Relaxed crystal structures

PbF2 (P-3m1), relaxed in r2SCAN+rVV10:
{"group": "P-3m1", "cell": {"a": 3.929, "c": 3.752}, "sites": [["Pb", "1a", 0, 0, 0], ["F", "2d", "1/3", "2/3", 0.2631]]}

PbCl2 (P-3m1), relaxed in r2SCAN+rVV10:
{"group": "P-3m1", "cell": {"a": 4.337, "c": 5.655}, "sites": [["Pb", "1a", 0, 0, 0], ["Cl", "2d", "1/3", "2/3", 0.2618]]}

BaF2 (P-3m1), relaxed in r2SCAN+rVV10:
{"group": "P-3m1", "cell": {"a": 4.131, "c": 3.935}, "sites": [["Ba", "1a", 0, 0, 0], ["F", "2d", "1/3", "2/3", 0.2606]]}

SnF2 (P-3m1), relaxed in r2SCAN:
{"group": "P-3m1", "cell": {"a": 3.996, "c": 2.847}, "sites": [["Sn", "1a", 0, 0, 0], ["F", "2d", "1/3", "2/3", 0.1424]]}
